Relaxed structures from a DFT study of these cases:
- tetrakis(dimethylamido)hafnium adsorbed on a full inhibitor layer of 3-hexyne (bound by hexyne → C6H9* + ½ H2; 3.4 per nm²) on bare Co(0001)
- the reaction Hf(NMe2)4 → C8H23HfN4* + H* (by C-H scission; Hf(NMe2)4 = tetrakis(dimethylamido)hafnium) at a full inhibitor layer of 3-hexyne (bound by hexyne → C6H9* + ½ H2; 3.4 per nm²) on bare Co(0001)
- the reaction Hf(NMe2)4 → Hf(NMe2)3* + NMe2* (Hf(NMe2)4 = tetrakis(dimethylamido)hafnium) at a full inhibitor layer of 3-hexyne (bound by hexyne → C6H9* + ½ H2; 3.4 per nm²) on bare Co(0001)
- tetrakis(dimethylamido)hafnium adsorbed on a full inhibitor layer of 3-hexyne (bound by hexyne → C6H9* + ½ H2; 3.4 per nm²), less one molecule per cell, on bare Co(0001)
- the reaction Hf(NMe2)4 → C8H23HfN4* + H* (by C-H scission; Hf(NMe2)4 = tetrakis(dimethylamido)hafnium) at a full inhibitor layer of 3-hexyne (bound by hexyne → C6H9* + ½ H2; 3.4 per nm²), less one molecule per cell, on bare Co(0001)
- the reaction Hf(NMe2)4 → Hf(NMe2)3* + NMe2* (Hf(NMe2)4 = tetrakis(dimethylamido)hafnium) at a full inhibitor layer of 3-hexyne (bound by hexyne → C6H9* + ½ H2; 3.4 per nm²), less one molecule per cell, on bare Co(0001)

They can include metastable forms and reference structures, such as a clean host or a free molecule. Learned potentials proposed many of the starting structures, and made any amorphous part.

A slab (C32Co112H60HfN4, net moment 197.9 μB), relaxed in r2SCAN+rVV10 with the first 56 atoms held:
209
Lattice="13.0347 0 0 -6.5174 11.2884 0 0 0 30" pbc="T T F"
Co 3.724 0.537 6
Co 10.242 0.537 6
Co -0.466 1.344 6
Co 6.052 1.344 6
Co 1.862 2.15 6
Co 8.38 2.15 6
Co 4.19 2.957 6
Co 10.707 2.957 6
Co 0 3.763 6
Co 6.517 3.763 6
Co 2.328 4.569 6
Co 8.845 4.569 6
Co -1.862 5.375 6
Co 4.655 5.375 6
Co 0.465 6.182 6
Co 6.983 6.182 6
Co -3.724 6.988 6
Co 2.793 6.988 6
Co -1.397 7.794 6
Co 5.121 7.794 6
Co 0.931 8.601 6
Co 7.448 8.601 6
Co -3.259 9.407 6
Co 3.259 9.407 6
Co -0.931 10.213 6
Co 5.586 10.213 6
Co -5.121 11.02 6
Co 1.397 11.02 6
Co 5.121 0.269 8.001
Co 11.638 0.269 8.001
Co 0.931 1.075 8.001
Co 7.448 1.075 8.001
Co 3.259 1.881 8.001
Co 9.776 1.881 8.001
Co -0.931 2.688 8.001
Co 5.586 2.688 8.001
Co 1.397 3.494 8.001
Co 7.914 3.494 8.001
Co 3.724 4.3 8.001
Co 10.242 4.3 8.001
Co -0.465 5.107 8.001
Co 6.052 5.107 8.001
Co 1.862 5.913 8.001
Co 8.38 5.913 8.001
Co -2.328 6.719 8.001
Co 4.19 6.719 8.001
Co 0 7.526 8.001
Co 6.517 7.526 8.001
Co -4.19 8.332 8.001
Co 2.328 8.332 8.001
Co -1.862 9.138 8.001
Co 4.655 9.138 8.001
Co 0.466 9.945 8.001
Co 6.983 9.945 8.001
Co -3.724 10.751 8.001
Co 2.793 10.751 8.001
Co -0.457 1.342 10.041
Co 6.041 1.34 10.043
Co -1.833 5.372 10.046
Co -3.725 6.984 10.02
Co -1.377 7.803 10.006
Co -3.267 9.418 10.007
Co -5.119 11.029 10.038
Co 3.744 0.544 10.052
Co 10.231 0.55 10.094
Co 1.865 2.157 10.059
Co 8.404 2.173 10.054
Co 10.698 2.94 10.058
Co 4.177 2.974 10.069
Co 0.005 3.794 10.062
Co 6.53 3.775 10.064
Co 2.34 4.577 10.084
Co 8.845 4.581 10.065
Co 4.656 5.353 10.076
Co 0.473 6.186 10.091
Co 6.974 6.188 10.111
Co 2.791 7.004 10.05
Co 5.137 7.798 10.08
Co 0.934 8.63 10.086
Co 7.428 8.583 10.051
Co 3.272 9.412 10.089
Co -0.916 10.239 10.093
Co 5.572 10.216 10.064
Co 1.404 11 10.064
Co 7.48 1.134 11.892
Co -0.926 2.688 11.919
Co 5.603 2.662 11.926
Co 10.279 4.3 11.93
Co -2.337 6.732 11.909
Co 4.203 6.725 11.936
Co -4.186 8.339 11.919
Co -1.914 9.105 11.888
Co 7.007 9.933 11.933
Co -3.726 10.736 11.933
Co 11.714 0.266 12.019
Co 0.947 1.064 12.012
Co 3.322 1.808 12.023
Co 1.349 3.491 12.021
Co 1.899 5.916 12.031
Co 8.472 5.933 12.041
Co -0.053 7.603 12.008
Co 2.287 8.301 12.048
Co 5.141 0.267 12.125
Co 9.775 1.918 12.129
Co 7.896 3.566 12.064
Co 3.722 4.283 12.117
Co -0.494 5.124 12.117
Co 6.015 5.081 12.088
Co 6.513 7.559 12.127
Co 4.627 9.188 12.079
Co 0.425 9.999 12.15
Co 2.732 10.725 12.063
C 10.258 0.518 13.449
C 1.897 2.076 13.48
C 2.731 3.175 13.456
C 0.504 6.226 13.452
C 7.055 6.19 13.479
C 1.338 7.329 13.505
C 7.554 4.902 13.56
C 4.23 10.513 13.555
N -0.598 10.71 13.837
H -2.104 9.212 14.061
C 10.019 1.722 14.162
C 3.508 4.111 14.174
C -0.409 5.412 14.166
C 6.701 7.387 14.159
H 7.295 0.974 14.27
H -0.971 2.383 14.279
H 5.258 2.922 14.525
H 2.959 4.97 14.541
H -1.787 7.016 14.544
H -4.303 8.01 14.516
H 0.544 0.847 14.622
H -0.011 4.487 14.577
H 5.722 7.374 14.634
H 2.158 8.949 14.626
C -1.474 9.915 14.628
H 9.059 1.805 14.667
H 7.558 9.312 14.7
C 6.609 0.274 14.758
C 1.49 1.379 14.771
H 8.98 3.899 14.752
C 1.727 7.967 14.828
H 2.234 0.589 14.934
C 11.149 2.409 14.882
C 7.965 4.27 14.881
H -2.44 5.44 14.944
C 7.721 8.244 14.874
H 4.517 8.865 14.896
C 4.593 9.951 14.924
C 4.675 3.703 15.024
C -1.528 6.039 14.962
H 7.353 3.378 15.051
H 10.927 3.455 15.09
H 3.567 6.863 15.07
H 5.657 10.163 15.08
H 5.337 4.55 15.206
H -2.225 10.554 15.182
H 5.888 0.917 15.332
H 0.806 8.139 15.402
H -0.912 9.26 15.363
H 0.722 10.968 15.475
C 2.693 7.142 15.666
H 11.385 1.928 15.843
H 0.727 3.129 15.808
C 1.389 2.283 15.996
H 4.352 3.31 16.002
H 8.607 6.016 15.986
H -1.242 6.169 16.017
H 2.223 6.222 16.022
H 7.691 8.071 15.96
H 2.741 10.259 16.042
C 7.929 5.171 16.111
C 3.81 10.469 16.129
H 10.441 0.254 16.265
H 2.363 2.689 16.277
H 6.932 5.574 16.305
H 3.044 7.709 16.533
H 0.984 1.733 16.85
H -4.58 10.223 16.822
H 2.969 0.363 16.961
H 8.254 4.612 16.993
H 4.171 9.975 17.036
H 7.525 1.44 17.086
H 6.555 2.917 17.166
Hf -1.039 10.666 17.184
H -0.536 7.826 17.414
C -3.885 10.748 17.488
C 6.808 1.995 17.704
H 1.19 7.69 17.749
N -2.754 9.915 17.868
N 5.62 1.207 17.991
H -3.824 8.104 18.006
C 0.258 8.15 18.095
N 0.361 9.6 18.133
H 4.367 2.867 18.366
H -4.441 11.091 18.372
H 7.329 2.275 18.631
C -3.167 8.744 18.61
H 2.398 9.631 18.67
C 4.699 1.935 18.842
H -2.304 8.157 18.919
C 1.434 10.037 19.002
H 1.508 11.125 19.01
H 3.821 1.331 19.068
H 0.028 7.745 19.09
H -3.724 9.033 19.511
H 5.18 2.203 19.792
H 1.267 9.699 20.034

A slab (C32Co112H60HfN4, net moment 198 μB), relaxed in r2SCAN+rVV10 with the first 56 atoms held:
209
Lattice="13.0347 0 0 -6.5174 11.2884 0 0 0 30" pbc="T T F"
Co 3.724 0.537 6
Co 10.242 0.537 6
Co -0.466 1.344 6
Co 6.052 1.344 6
Co 1.862 2.15 6
Co 8.38 2.15 6
Co 4.19 2.957 6
Co 10.707 2.957 6
Co 0 3.763 6
Co 6.517 3.763 6
Co 2.328 4.569 6
Co 8.845 4.569 6
Co -1.862 5.375 6
Co 4.655 5.375 6
Co 0.465 6.182 6
Co 6.983 6.182 6
Co -3.724 6.988 6
Co 2.793 6.988 6
Co -1.397 7.794 6
Co 5.121 7.794 6
Co 0.931 8.601 6
Co 7.448 8.601 6
Co -3.259 9.407 6
Co 3.259 9.407 6
Co -0.931 10.213 6
Co 5.586 10.213 6
Co -5.121 11.02 6
Co 1.397 11.02 6
Co 5.121 0.269 8.001
Co 11.638 0.269 8.001
Co 0.931 1.075 8.001
Co 7.448 1.075 8.001
Co 3.259 1.881 8.001
Co 9.776 1.881 8.001
Co -0.931 2.688 8.001
Co 5.586 2.688 8.001
Co 1.397 3.494 8.001
Co 7.914 3.494 8.001
Co 3.724 4.3 8.001
Co 10.242 4.3 8.001
Co -0.465 5.107 8.001
Co 6.052 5.107 8.001
Co 1.862 5.913 8.001
Co 8.38 5.913 8.001
Co -2.328 6.719 8.001
Co 4.19 6.719 8.001
Co 0 7.526 8.001
Co 6.517 7.526 8.001
Co -4.19 8.332 8.001
Co 2.328 8.332 8.001
Co -1.862 9.138 8.001
Co 4.655 9.138 8.001
Co 0.466 9.945 8.001
Co 6.983 9.945 8.001
Co -3.724 10.751 8.001
Co 2.793 10.751 8.001
Co -1.839 5.375 10.044
Co -3.725 6.986 10.02
Co -1.384 7.813 10.017
Co 7.433 8.587 10.049
Co -3.259 9.417 10.022
Co -5.11 11.032 10.047
Co 1.414 11.01 10.046
Co 10.244 0.545 10.088
Co 3.743 0.551 10.07
Co -0.447 1.34 10.054
Co 6.044 1.334 10.054
Co 1.872 2.153 10.072
Co 8.403 2.163 10.062
Co 10.702 2.938 10.055
Co 4.178 2.974 10.069
Co 0 3.791 10.052
Co 6.53 3.766 10.061
Co 2.333 4.577 10.072
Co 8.846 4.578 10.06
Co 4.655 5.355 10.06
Co 0.465 6.19 10.086
Co 6.978 6.184 10.096
Co 2.787 7 10.057
Co 5.137 7.794 10.07
Co 0.936 8.628 10.08
Co 3.273 9.399 10.081
Co -0.929 10.237 10.083
Co 5.578 10.213 10.066
Co 7.48 1.13 11.91
Co -0.926 2.678 11.926
Co 5.603 2.678 11.941
Co 10.274 4.292 11.928
Co -2.341 6.738 11.905
Co 4.199 6.722 11.928
Co -4.186 8.343 11.918
Co -1.902 9.141 11.943
Co 7.017 9.939 11.935
Co -3.709 10.751 11.943
Co 11.723 0.254 12.03
Co 1.334 3.489 12.003
Co 1.877 5.911 12.03
Co 8.463 5.936 12.031
Co -0.06 7.6 12.004
Co 0.44 10.002 12.032
Co 2.755 10.706 12.023
Co 0.961 1.071 12.05
Co 3.319 1.832 12.073
Co 9.785 1.906 12.113
Co 7.906 3.564 12.054
Co 3.713 4.301 12.081
Co -0.506 5.115 12.095
Co 6.009 5.069 12.057
Co 6.505 7.552 12.092
Co 2.276 8.279 12.073
Co 4.638 9.174 12.072
Co 5.196 0.25 12.189
H 4.715 1.61 13.013
C 10.224 0.478 13.432
C 7.015 6.182 13.446
C 1.884 2.139 13.525
C 2.632 3.296 13.468
C 7.522 4.897 13.534
C 0.426 6.227 13.45
C 1.314 7.283 13.533
C 4.211 10.481 13.544
H 0.636 10.225 13.868
C -0.168 11.028 13.936
C 3.455 4.217 14.147
C -0.478 5.382 14.14
C 6.604 7.358 14.123
H -2.521 9.508 14.084
H 6.9 0.655 14.197
C 9.951 1.665 14.153
H -2.081 6.816 14.341
H -1.032 2.262 14.356
H 2.972 5.153 14.4
H -4.434 8.04 14.533
H 8.965 1.737 14.608
H -0.049 4.488 14.586
H 5.611 7.306 14.568
H -1.043 8.636 14.564
H 0.738 0.767 14.745
H 2.233 8.821 14.685
H 7.388 9.309 14.657
H 5.044 2.892 14.77
H 8.868 3.814 14.759
C 1.579 1.462 14.855
C 11.066 2.322 14.92
C 7.882 4.265 14.87
C -1.662 5.956 14.876
C 1.659 7.916 14.871
C 7.574 8.249 14.854
H 4.428 8.814 14.877
C -1.721 9.444 14.86
C 4.502 9.901 14.924
H -2.47 5.232 14.979
N -1.037 10.701 15.02
H 2.456 0.837 15.07
H 7.198 3.431 15.055
H 10.868 3.373 15.126
C 4.546 3.81 15.092
H 5.552 10.115 15.149
H 5.294 4.599 15.174
H 0.726 8.245 15.346
H 3.407 6.772 15.474
H -2.225 9.131 15.787
H 2.573 10.343 15.841
H 11.244 1.833 15.889
H 0.429 2.999 15.887
H 8.604 6.029 15.897
H -1.381 6.29 15.885
C 2.416 7.032 15.853
H 7.514 8.095 15.939
C 1.333 2.405 16.028
H 4.146 3.632 16.099
C 7.902 5.212 16.064
H 1.873 6.105 16.057
C 3.638 10.41 16.074
H 2.165 3.095 16.162
H -4.179 10.111 16.184
H 10.371 0.159 16.321
H 6.921 5.65 16.259
H 8.04 2.426 16.728
H 8.016 0.668 16.789
H 2.549 7.561 16.8
H 1.216 1.836 16.953
H 8.219 4.679 16.964
H 3.82 9.81 16.969
Hf -1.164 11.147 17.033
C -4.268 10.382 17.236
C 7.713 1.572 17.332
H -5.177 10.994 17.338
N 6.282 1.574 17.565
H 6.077 3.669 17.718
H -0.222 7.53 17.735
H -1.828 8.277 17.699
N -3.087 11.076 17.683
H -4.439 9.458 17.813
N -0.243 9.628 18.06
C -0.849 8.317 18.186
H 8.285 1.593 18.273
C 5.839 2.753 18.275
H 4.757 2.728 18.422
H 1.727 8.939 18.431
H 1.462 10.66 18.742
C 0.997 9.675 18.803
C 3.331 0.183 19.077
H 2.579 0.971 19.227
H -1.001 8.044 19.241
H 6.317 2.837 19.263
H 4.289 0.578 19.443
H -3.455 10.623 19.724
H 0.835 9.449 19.868

A slab (C32Co112H60HfN4, net moment 198.2 μB), relaxed in r2SCAN+rVV10 with the first 56 atoms held:
209
Lattice="13.0347 0 0 -6.5174 11.2884 0 0 0 30" pbc="T T F"
Co 3.724 0.537 6
Co 10.242 0.537 6
Co -0.466 1.344 6
Co 6.052 1.344 6
Co 1.862 2.15 6
Co 8.38 2.15 6
Co 4.19 2.957 6
Co 10.707 2.957 6
Co 0 3.763 6
Co 6.517 3.763 6
Co 2.328 4.569 6
Co 8.845 4.569 6
Co -1.862 5.375 6
Co 4.655 5.375 6
Co 0.465 6.182 6
Co 6.983 6.182 6
Co -3.724 6.988 6
Co 2.793 6.988 6
Co -1.397 7.794 6
Co 5.121 7.794 6
Co 0.931 8.601 6
Co 7.448 8.601 6
Co -3.259 9.407 6
Co 3.259 9.407 6
Co -0.931 10.213 6
Co 5.586 10.213 6
Co -5.121 11.02 6
Co 1.397 11.02 6
Co 5.121 0.269 8.001
Co 11.638 0.269 8.001
Co 0.931 1.075 8.001
Co 7.448 1.075 8.001
Co 3.259 1.881 8.001
Co 9.776 1.881 8.001
Co -0.931 2.688 8.001
Co 5.586 2.688 8.001
Co 1.397 3.494 8.001
Co 7.914 3.494 8.001
Co 3.724 4.3 8.001
Co 10.242 4.3 8.001
Co -0.465 5.107 8.001
Co 6.052 5.107 8.001
Co 1.862 5.913 8.001
Co 8.38 5.913 8.001
Co -2.328 6.719 8.001
Co 4.19 6.719 8.001
Co 0 7.526 8.001
Co 6.517 7.526 8.001
Co -4.19 8.332 8.001
Co 2.328 8.332 8.001
Co -1.862 9.138 8.001
Co 4.655 9.138 8.001
Co 0.466 9.945 8.001
Co 6.983 9.945 8.001
Co -3.724 10.751 8.001
Co 2.793 10.751 8.001
Co 10.7 2.939 10.05
Co 0.003 3.793 10.045
Co -1.845 5.376 10.037
Co -3.727 6.988 10.019
Co 2.786 7 10.048
Co -1.383 7.816 10.026
Co -3.26 9.421 10.033
Co 1.412 11.011 10.05
Co 3.741 0.548 10.083
Co 10.243 0.546 10.085
Co -0.445 1.34 10.05
Co 6.041 1.332 10.054
Co 1.876 2.15 10.075
Co 8.401 2.161 10.063
Co 4.173 2.962 10.076
Co 6.53 3.764 10.056
Co 2.341 4.575 10.061
Co 8.843 4.578 10.061
Co 4.657 5.35 10.058
Co 0.462 6.197 10.076
Co 6.976 6.185 10.095
Co 5.135 7.794 10.071
Co 0.936 8.633 10.085
Co 7.433 8.588 10.05
Co 3.276 9.398 10.081
Co -0.93 10.235 10.09
Co 5.579 10.212 10.067
Co -5.108 11.032 10.063
Co 7.464 1.135 11.912
Co -0.932 2.689 11.918
Co 5.594 2.674 11.925
Co 10.267 4.293 11.921
Co -2.341 6.736 11.905
Co 4.196 6.712 11.92
Co -4.186 8.343 11.92
Co 7.026 9.944 11.941
Co 11.724 0.259 12.023
Co 1.338 3.495 11.99
Co 1.873 5.897 11.997
Co 8.459 5.94 12.03
Co -0.043 7.598 12.022
Co -1.889 9.12 11.953
Co 0.452 10.005 12.044
Co -3.702 10.732 11.99
Co 2.756 10.703 12.016
Co 0.943 1.086 12.051
Co 3.315 1.82 12.113
Co 9.78 1.911 12.108
Co 7.904 3.562 12.058
Co 3.724 4.285 12.092
Co -0.511 5.117 12.067
Co 6.013 5.068 12.059
Co 6.499 7.549 12.091
Co 2.279 8.269 12.064
Co 4.64 9.174 12.082
Co 5.2 0.26 12.199
H 3.747 0.443 13.082
C 10.22 0.489 13.411
C 0.405 6.223 13.444
C 7.013 6.177 13.448
C 1.867 2.229 13.53
C 2.657 3.354 13.48
C 7.53 4.896 13.536
C 1.386 7.188 13.539
C 4.221 10.496 13.536
H 0.736 10.295 13.843
C -0.125 11.04 13.943
C -0.495 5.348 14.102
C 6.559 7.337 14.125
H -2.23 9.259 14.129
H 6.892 0.7 14.193
C 9.934 1.662 14.153
C 3.511 4.247 14.166
H -2.079 6.799 14.34
H -1.089 2.404 14.352
H -0.058 4.457 14.544
H 3.07 5.191 14.481
H 8.946 1.711 14.606
H 5.088 2.852 14.634
H 5.565 7.242 14.564
H -4.507 8.088 14.553
H 0.668 0.87 14.71
H 8.884 3.809 14.744
H -0.687 8.571 14.709
H 7.266 9.309 14.684
C 1.527 1.538 14.841
H -2.545 5.162 14.761
C -1.721 5.873 14.806
H 3.036 7.519 14.835
C 7.903 4.265 14.867
C 1.947 7.634 14.878
C 7.492 8.256 14.87
H 4.587 8.884 14.907
C -1.46 9.315 14.937
C 4.509 9.969 14.936
C 11.04 2.292 14.957
H 1.776 8.707 14.981
H 2.381 0.887 15.058
H 7.222 3.432 15.065
C 4.601 3.735 15.062
N -0.925 10.645 15.055
H 5.357 4.501 15.229
H 5.507 10.328 15.217
H 10.772 3.276 15.343
H 2.487 10.382 15.626
H 11.314 1.672 15.823
H 0.398 3.072 15.906
H 8.633 6.04 15.869
H -1.521 6.084 15.867
H -1.968 8.994 15.86
C 1.295 2.466 16.03
H 4.201 3.445 16.043
H 1.521 5.834 16.032
H 7.431 8.088 15.953
H -4.036 10.104 15.995
C 3.508 10.384 16.015
C 7.942 5.217 16.057
C 1.407 6.918 16.11
H 2.137 3.142 16.175
H 6.963 5.65 16.269
H 0.35 7.137 16.261
H 10.224 0.097 16.391
H 8.067 2.44 16.746
H 7.99 0.685 16.776
H 1.174 1.879 16.944
H 3.547 9.694 16.861
H 8.282 4.692 16.953
H 1.946 7.255 16.999
C -4.218 10.373 17.036
Hf -1.151 11.184 17.039
H -5.156 10.948 17.065
C 7.709 1.588 17.334
N 6.276 1.628 17.55
H -4.395 9.446 17.605
N -3.105 11.116 17.569
H 6.098 3.724 17.724
H -2.091 8.532 18.111
N -0.342 9.708 18.215
H 8.272 1.575 18.281
C 5.854 2.805 18.272
H -0.597 7.607 18.34
H 4.774 2.792 18.429
C -1.114 8.543 18.601
H 1.535 10.578 18.61
H 1.521 8.813 18.665
C 0.934 9.714 18.896
C 3.2 0.219 18.951
H 2.402 0.97 19.047
H 6.342 2.872 19.257
H 4.11 0.657 19.379
H -3.59 10.646 19.58
H -1.293 8.518 19.688
H 0.81 9.742 19.991

A slab (C24Co112H36, net moment 197.8 μB), relaxed in r2SCAN+rVV10 with the first 56 atoms held:
172
Lattice="13.0347 0 0 -6.5174 11.2884 0 0 0 25" pbc="T T F"
Co 3.724 0.537 6
Co 10.242 0.537 6
Co -0.466 1.344 6
Co 6.052 1.344 6
Co 1.862 2.15 6
Co 8.38 2.15 6
Co 4.19 2.957 6
Co 10.707 2.957 6
Co 0 3.763 6
Co 6.517 3.763 6
Co 2.328 4.569 6
Co 8.845 4.569 6
Co -1.862 5.375 6
Co 4.655 5.375 6
Co 0.465 6.182 6
Co 6.983 6.182 6
Co -3.724 6.988 6
Co 2.793 6.988 6
Co -1.397 7.794 6
Co 5.121 7.794 6
Co 0.931 8.601 6
Co 7.448 8.601 6
Co -3.259 9.407 6
Co 3.259 9.407 6
Co -0.931 10.213 6
Co 5.586 10.213 6
Co -5.121 11.02 6
Co 1.397 11.02 6
Co 5.121 0.269 8.001
Co 11.638 0.269 8.001
Co 0.931 1.075 8.001
Co 7.448 1.075 8.001
Co 3.259 1.881 8.001
Co 9.776 1.881 8.001
Co -0.931 2.688 8.001
Co 5.586 2.688 8.001
Co 1.397 3.494 8.001
Co 7.914 3.494 8.001
Co 3.724 4.3 8.001
Co 10.242 4.3 8.001
Co -0.465 5.107 8.001
Co 6.052 5.107 8.001
Co 1.862 5.913 8.001
Co 8.38 5.913 8.001
Co -2.328 6.719 8.001
Co 4.19 6.719 8.001
Co 0 7.526 8.001
Co 6.517 7.526 8.001
Co -4.19 8.332 8.001
Co 2.328 8.332 8.001
Co -1.862 9.138 8.001
Co 4.655 9.138 8.001
Co 0.466 9.945 8.001
Co 6.983 9.945 8.001
Co -3.724 10.751 8.001
Co 2.793 10.751 8.001
Co 3.728 0.551 10.048
Co -0.451 1.343 10.048
Co 6.058 1.354 10.037
Co -1.841 5.379 10.047
Co -3.725 6.987 10.025
Co -1.384 7.811 10.03
Co -3.26 9.416 10.032
Co -0.929 10.225 10.037
Co -5.118 11.029 10.049
Co 1.413 11.026 10.042
Co 10.239 0.546 10.094
Co 1.869 2.156 10.072
Co 8.401 2.165 10.076
Co 10.699 2.941 10.055
Co 4.183 2.97 10.078
Co 0.003 3.794 10.059
Co 6.529 3.774 10.074
Co 2.34 4.572 10.079
Co 8.841 4.576 10.064
Co 4.656 5.351 10.074
Co 0.464 6.195 10.089
Co 6.974 6.188 10.104
Co 2.792 6.999 10.053
Co 5.137 7.798 10.077
Co 0.941 8.612 10.069
Co 7.436 8.585 10.057
Co 3.265 9.41 10.096
Co 5.576 10.211 10.065
Co 7.449 1.102 11.947
Co -0.93 2.686 11.926
Co 10.273 4.301 11.927
Co 4.198 6.722 11.932
Co -2.333 6.755 11.917
Co -4.172 8.349 11.934
Co 7.013 9.936 11.937
Co 5.137 0.263 11.965
Co 11.712 0.264 12.02
Co 0.95 1.066 12.033
Co 3.32 1.827 12.041
Co 5.603 2.656 11.952
Co 1.342 3.486 12.022
Co 1.875 5.9 12.012
Co 8.463 5.935 12.031
Co -0.049 7.624 12.045
Co -1.869 9.161 11.953
Co 0.449 9.989 11.959
Co -3.712 10.743 11.954
Co 9.77 1.914 12.103
Co 7.899 3.557 12.073
Co 3.716 4.291 12.12
Co -0.504 5.122 12.091
Co 6.011 5.078 12.079
Co 6.508 7.557 12.111
Co 2.285 8.282 12.058
Co 4.63 9.186 12.079
Co 2.716 10.712 12.07
C 10.227 0.509 13.426
C 1.922 2.096 13.509
C 2.696 3.237 13.485
C 0.426 6.219 13.461
C 7.047 6.192 13.474
C 1.363 7.225 13.517
C 4.223 10.513 13.543
C 7.533 4.901 13.556
C 9.952 1.694 14.15
C -0.499 5.389 14.137
C 6.669 7.382 14.149
C 3.458 4.194 14.19
H -1.04 2.336 14.318
H 2.913 5.079 14.516
H -1.898 6.991 14.468
H -4.35 8.073 14.489
H 0.622 0.788 14.626
H 8.97 1.752 14.612
H -0.097 4.482 14.582
H 5.681 7.355 14.606
H 2.241 8.803 14.625
H 5.117 2.919 14.691
H -2.606 5.394 14.672
H 7.465 9.325 14.708
C 1.535 1.373 14.793
H 8.912 3.855 14.771
C -1.7 5.979 14.839
C 1.909 7.783 14.815
C 11.067 2.37 14.9
C 7.904 4.248 14.881
C 7.67 8.262 14.859
H 4.485 8.869 14.893
C 4.512 9.957 14.932
H 2.325 0.634 14.977
H 7.269 3.37 15.03
H 10.851 3.414 15.122
C 4.607 3.808 15.075
H 5.33 4.619 15.141
H 2.814 7.216 15.074
H 5.548 10.216 15.177
H 0.016 8.314 15.72
H 2.539 10.451 15.73
H 11.273 1.872 15.858
H 0.599 3.026 15.855
H -1.54 6.042 15.923
H 7.662 8.073 15.941
C 1.365 2.267 16.016
H 8.575 5.965 16.023
C 0.929 7.773 15.98
C 3.584 10.447 16.046
H 4.264 3.588 16.095
C 7.863 5.144 16.113
H 2.294 2.782 16.26
H 6.876 5.578 16.279
H 0.654 6.755 16.257
H 10.346 0.17 16.362
H 1.069 1.672 16.882
H 1.375 8.255 16.851
H 3.672 9.796 16.918
H 8.13 4.562 16.999
